Relaxed point defects in CaY4AgSiBi (Fmmm)

Each is one defect in a periodic cell, named by the atoms that it adds and removes. Nearby atoms may have rearranged, and its site needn't be the most stable one. Unless it was free, the lattice is the bulk crystal's, which may come from another functional.

One Bi vacancy (Ag8Bi7Ca8Si8Y32), relaxed in PBEsol:
63
Lattice="0 -11.2577 0 0 -22.5154 13.5365 -10.8808 5.6288 -6.7682" pbc="T T T"
Ag -10.862 -4.156 -6.731
Y -9.073 -5.656 -4.853
Y -10.879 1.709 -4.772
Y -10.82 -1.704 -4.75
Bi -8.161 -8.443 -3.384
Y -5.442 -9.549 -1.996
Y -10.879 -7.338 -1.996
Y -10.82 -3.925 -2.018
Y -5.501 -1.704 -2.018
Y -9.073 -11.23 -1.915
Y -7.248 -5.656 -1.915
Y -3.658 -5.634 -1.924
Ca -8.161 -14.072 0.001
Ag -10.862 -12.73 -0.037
Si -6.755 -11.252 0.014
Si -4.128 -11.27 -0.008
Ca -8.161 -8.443 0.017
Ca -2.706 -8.442 0.016
Ag -5.438 -7.1 0.002
Si -9.566 -5.634 0.014
Si -1.312 -5.641 0.008
Ag -5.459 -4.156 -0.037
Ca -2.735 -2.813 -0.016
Ag -0.002 -1.471 -0.002
Y -7.227 -16.883 1.926
Y -9.094 -11.261 1.926
Y -1.783 -11.263 1.924
Y -3.655 -5.625 1.914
Y -5.44 -12.966 2.002
Y -5.429 -9.55 2.004
Bi -8.161 -19.701 3.384
Bi -8.161 -14.072 3.384
Bi -2.719 -14.072 3.384
Bi -2.694 -8.443 3.384
Y -7.227 -22.519 4.842
Y -5.429 -18.594 4.765
Y -9.094 -16.883 4.842
Y -1.783 -16.881 4.844
Y -5.44 -15.178 4.766
Y -3.655 -11.261 4.855
Ca -8.161 -25.33 6.767
Ag -5.459 -23.988 6.805
Si -9.566 -22.51 6.755
Si -1.312 -22.503 6.761
Ag -5.438 -21.044 6.766
Ca -8.161 -19.701 6.751
Ca -2.706 -19.702 6.752
Si -6.755 -16.892 6.755
Si -4.128 -16.875 6.776
Ag -0.002 -15.415 6.771
Ca -2.735 -14.073 6.784
Y -7.248 -22.488 8.683
Y -3.658 -22.51 8.692
Y -1.785 -16.89 8.682
Y -5.501 -26.44 8.787
Y -0.011 -24.223 8.772
Y 0 -20.807 8.771
Y -5.442 -18.595 8.765
Bi -2.747 -25.33 10.152
Bi -2.721 -19.701 10.152
Y 0 -29.852 11.534
Y -0.011 -26.437 11.533
Y -1.785 -22.512 11.623
